Relaxed structures from a DFT study of CH3NCN adsorbed on Si-terminated CoSi2(111)

They can include metastable forms and reference structures, such as a clean host or a free molecule. Learned potentials proposed many of the starting structures, and made any amorphous part.

A slab (C2Co36H3N2Si72), relaxed in rev-vdW-DF2 with the first 54 atoms held:
115
Lattice="11.3475 0 0 -5.6737 9.8272 0 0 0 27.5" pbc="T T F"
Si 0 2.184 6
Si 3.783 2.184 6
Si 7.565 2.184 6
Si -1.891 5.46 6
Si 1.891 5.46 6
Si 5.674 5.46 6
Si -3.782 8.735 6
Si 0 8.735 6
Si 3.783 8.735 6
Co 1.891 1.092 6.772
Co 5.674 1.092 6.772
Co 9.456 1.092 6.772
Co 0 4.368 6.772
Co 3.783 4.368 6.772
Co 7.565 4.368 6.772
Co -1.891 7.643 6.772
Co 1.891 7.643 6.772
Co 5.674 7.643 6.772
Si 0 0 7.544
Si 3.783 0 7.544
Si 7.565 0 7.544
Si -1.891 3.276 7.544
Si 1.891 3.276 7.544
Si 5.674 3.276 7.544
Si -3.783 6.552 7.544
Si 0 6.552 7.544
Si 3.783 6.552 7.544
Si 1.891 1.092 9.088
Si 5.674 1.092 9.088
Si 9.456 1.092 9.088
Si 0 4.368 9.088
Si 3.783 4.368 9.088
Si 7.565 4.368 9.088
Si -1.891 7.643 9.088
Si 1.891 7.643 9.088
Si 5.674 7.643 9.088
Co 0 0 9.861
Co 3.783 0 9.861
Co 7.565 0 9.861
Co -1.891 3.276 9.861
Co 1.891 3.276 9.861
Co 5.674 3.276 9.861
Co -3.783 6.552 9.861
Co 0 6.552 9.861
Co 3.783 6.552 9.861
Si 0 2.184 10.633
Si 3.783 2.184 10.633
Si 7.565 2.184 10.633
Si -1.891 5.46 10.633
Si 1.891 5.46 10.633
Si 5.674 5.46 10.633
Si -3.782 8.735 10.633
Si 0 8.735 10.633
Si 3.783 8.735 10.633
Si -1.876 3.252 12.195
Si 1.924 3.253 12.191
Si 5.698 3.254 12.187
Si -3.751 6.535 12.188
Si 3.803 6.529 12.186
Si 0.021 6.556 12.197
Si -5.649 9.814 12.187
Si -1.862 9.815 12.195
Si 1.91 9.813 12.186
Co 0.028 2.171 12.934
Co 3.814 2.164 12.947
Co -1.866 5.443 12.942
Co 1.906 5.441 12.921
Co 5.7 5.443 12.926
Co -3.759 8.723 12.93
Co 3.802 8.717 12.925
Co 7.57 2.162 12.968
Co 0.021 8.748 12.976
Si 1.918 1.081 13.716
Si 9.471 1.076 13.68
Si 0.02 4.354 13.713
Si 3.802 4.357 13.701
Si 7.578 4.354 13.708
Si -1.874 7.634 13.713
Si 1.909 7.633 13.698
Si 5.695 7.634 13.689
Si 5.686 1.087 13.789
Si 0.027 2.17 15.246
Si 1.906 5.442 15.23
Si 5.684 5.493 15.216
Si -3.769 8.721 15.237
Si 3.827 8.698 15.224
Si 3.813 2.19 15.255
Si 7.563 2.161 15.287
Si -1.889 5.433 15.259
Si 0.026 8.747 15.304
Co 1.919 1.098 16.025
Co 9.478 1.065 15.957
Co 7.546 4.344 16.014
Co 0.016 4.354 16.021
Co 3.801 4.37 15.999
Co -1.868 7.614 16.016
Co 1.911 7.618 15.987
Co 5.701 7.644 16.003
Co 5.663 1.078 16.203
Si 0.018 0.003 16.685
Si -1.877 3.255 16.652
Si 1.907 3.285 16.693
Si -3.771 6.538 16.684
Si 0.023 6.532 16.68
Si 3.799 6.548 16.684
Si -1.977 9.744 16.685
Si 5.643 3.447 16.831
Si 2.018 9.716 16.753
C 6.351 1.134 17.976
N 5.596 2.167 18.08
N 7.287 0.386 18.495
H 9.025 1.033 19.48
C 8.024 0.647 19.73
H 7.486 1.388 20.336
H 2.456 9.538 20.292

A slab (C2Co36H3N2Si72), relaxed in rev-vdW-DF2 with the first 54 atoms held:
115
Lattice="11.3475 0 0 -5.6737 9.8272 0 0 0 27.5" pbc="T T F"
Si 0 2.184 6
Si 3.783 2.184 6
Si 7.565 2.184 6
Si -1.891 5.46 6
Si 1.891 5.46 6
Si 5.674 5.46 6
Si -3.782 8.735 6
Si 0 8.735 6
Si 3.783 8.735 6
Co 1.891 1.092 6.772
Co 5.674 1.092 6.772
Co 9.456 1.092 6.772
Co 0 4.368 6.772
Co 3.783 4.368 6.772
Co 7.565 4.368 6.772
Co -1.891 7.643 6.772
Co 1.891 7.643 6.772
Co 5.674 7.643 6.772
Si 0 0 7.544
Si 3.783 0 7.544
Si 7.565 0 7.544
Si -1.891 3.276 7.544
Si 1.891 3.276 7.544
Si 5.674 3.276 7.544
Si -3.783 6.552 7.544
Si 0 6.552 7.544
Si 3.783 6.552 7.544
Si 1.891 1.092 9.088
Si 5.674 1.092 9.088
Si 9.456 1.092 9.088
Si 0 4.368 9.088
Si 3.783 4.368 9.088
Si 7.565 4.368 9.088
Si -1.891 7.643 9.088
Si 1.891 7.643 9.088
Si 5.674 7.643 9.088
Co 0 0 9.861
Co 3.783 0 9.861
Co 7.565 0 9.861
Co -1.891 3.276 9.861
Co 1.891 3.276 9.861
Co 5.674 3.276 9.861
Co -3.783 6.552 9.861
Co 0 6.552 9.861
Co 3.783 6.552 9.861
Si 0 2.184 10.633
Si 3.783 2.184 10.633
Si 7.565 2.184 10.633
Si -1.891 5.46 10.633
Si 1.891 5.46 10.633
Si 5.674 5.46 10.633
Si -3.782 8.735 10.633
Si 0 8.735 10.633
Si 3.783 8.735 10.633
Si -1.863 3.258 12.192
Si 1.92 3.26 12.19
Si 5.7 3.258 12.191
Si -3.756 6.534 12.178
Si 0.03 6.534 12.192
Si 3.817 6.537 12.193
Si -5.646 9.81 12.181
Si -1.866 9.81 12.194
Si 1.92 9.804 12.192
Co 0.027 2.169 12.945
Co 3.805 2.172 12.942
Co 7.588 2.165 12.927
Co -1.865 5.445 12.947
Co 1.919 5.445 12.944
Co 5.704 5.436 12.938
Co -3.758 8.719 12.944
Co 0.023 8.716 12.945
Co 3.808 8.723 12.949
Si 1.908 1.072 13.694
Si 5.692 1.08 13.703
Si 9.48 1.08 13.7
Si 0.024 4.356 13.701
Si 3.808 4.359 13.711
Si 7.586 4.358 13.699
Si -1.881 7.629 13.695
Si 1.915 7.631 13.709
Si 5.696 7.625 13.694
Si 7.578 2.166 15.232
Si 0.012 2.187 15.257
Si 3.803 2.174 15.255
Si -1.861 5.432 15.262
Si 1.91 5.444 15.256
Si 5.702 5.462 15.263
Si -3.788 8.703 15.259
Si 0.021 8.724 15.259
Si 3.804 8.729 15.274
Co 1.892 1.075 15.982
Co 5.697 1.084 16.006
Co 9.462 1.09 15.999
Co 7.582 4.342 15.996
Co 0.025 4.359 16.011
Co 3.806 4.353 16.021
Co -1.89 7.62 15.987
Co 1.905 7.636 16.015
Co 5.674 7.636 16.037
Si 3.801 0.003 16.624
Si 1.908 3.263 16.684
Si 5.691 3.258 16.678
Si 9.461 3.263 16.674
Si 0.014 6.547 16.68
Si 3.767 6.531 16.653
Si 1.898 9.825 16.688
Si 11.313 0.045 16.753
Si -3.726 6.452 16.788
C 6.283 7.939 17.89
N 7.133 7.077 18.377
N 5.897 9.148 18.38
C -4.926 9.68 19.637
H 0.457 0.908 19.718
H -3.828 9.592 19.673
H 5.997 9.122 20.483

A slab (C2Co36H3N2Si72), relaxed in rev-vdW-DF2 with the first 54 atoms held:
115
Lattice="11.3475 0 0 -5.6737 9.8272 0 0 0 27.5" pbc="T T F"
Si 0 2.184 6
Si 3.783 2.184 6
Si 7.565 2.184 6
Si -1.891 5.46 6
Si 1.891 5.46 6
Si 5.674 5.46 6
Si -3.782 8.735 6
Si 0 8.735 6
Si 3.783 8.735 6
Co 1.891 1.092 6.772
Co 5.674 1.092 6.772
Co 9.456 1.092 6.772
Co 0 4.368 6.772
Co 3.783 4.368 6.772
Co 7.565 4.368 6.772
Co -1.891 7.643 6.772
Co 1.891 7.643 6.772
Co 5.674 7.643 6.772
Si 0 0 7.544
Si 3.783 0 7.544
Si 7.565 0 7.544
Si -1.891 3.276 7.544
Si 1.891 3.276 7.544
Si 5.674 3.276 7.544
Si -3.783 6.552 7.544
Si 0 6.552 7.544
Si 3.783 6.552 7.544
Si 1.891 1.092 9.088
Si 5.674 1.092 9.088
Si 9.456 1.092 9.088
Si 0 4.368 9.088
Si 3.783 4.368 9.088
Si 7.565 4.368 9.088
Si -1.891 7.643 9.088
Si 1.891 7.643 9.088
Si 5.674 7.643 9.088
Co 0 0 9.861
Co 3.783 0 9.861
Co 7.565 0 9.861
Co -1.891 3.276 9.861
Co 1.891 3.276 9.861
Co 5.674 3.276 9.861
Co -3.783 6.552 9.861
Co 0 6.552 9.861
Co 3.783 6.552 9.861
Si 0 2.184 10.633
Si 3.783 2.184 10.633
Si 7.565 2.184 10.633
Si -1.891 5.46 10.633
Si 1.891 5.46 10.633
Si 5.674 5.46 10.633
Si -3.782 8.735 10.633
Si 0 8.735 10.633
Si 3.783 8.735 10.633
Si -1.855 3.273 12.196
Si 1.921 3.257 12.188
Si 5.706 3.252 12.188
Si -3.75 6.537 12.186
Si 0.026 6.536 12.194
Si 3.811 6.536 12.187
Si -5.631 9.807 12.195
Si -1.864 9.803 12.194
Si 1.911 9.803 12.194
Co 0.033 2.17 12.94
Co 3.808 2.164 12.931
Co 7.599 2.165 12.927
Co 1.917 5.444 12.929
Co 5.701 5.439 12.924
Co 3.809 8.723 12.929
Co -1.865 5.464 12.962
Co -3.742 8.711 12.96
Co 0.013 8.713 12.954
Si 1.916 1.074 13.721
Si 5.698 1.079 13.707
Si 9.482 1.08 13.709
Si 0.02 4.358 13.715
Si 3.798 4.351 13.694
Si 7.588 4.355 13.698
Si 1.913 7.629 13.71
Si 5.696 7.625 13.694
Si -1.864 7.634 13.79
Si 3.808 2.178 15.239
Si 7.597 2.18 15.237
Si 1.919 5.445 15.238
Si 5.645 5.416 15.215
Si 3.812 8.72 15.241
Si 0.032 2.17 15.258
Si -1.884 5.467 15.278
Si -3.757 8.699 15.267
Si 0.013 8.716 15.273
Co 1.912 1.061 16.032
Co 5.719 1.089 16.009
Co 9.481 1.079 16.015
Co 3.782 4.342 16.004
Co 0.01 4.358 16.018
Co 7.574 4.367 15.996
Co 1.923 7.641 16.013
Co 5.695 7.608 15.99
Co -1.841 7.653 16.175
Si 3.832 0.089 16.672
Si 1.898 3.259 16.706
Si 5.687 3.273 16.686
Si 9.46 3.262 16.673
Si 0.102 6.513 16.682
Si 3.799 6.533 16.688
Si 7.473 6.472 16.74
Si 1.924 9.825 16.689
Si 5.678 9.802 16.682
N -2.757 7.171 17.94
C -2.837 7.858 18.971
H 1.928 0.447 19.778
N -2.802 8.399 20.048
C -3.287 9.661 20.567
H 3.228 0.38 21.013
H -4.023 9.463 21.358
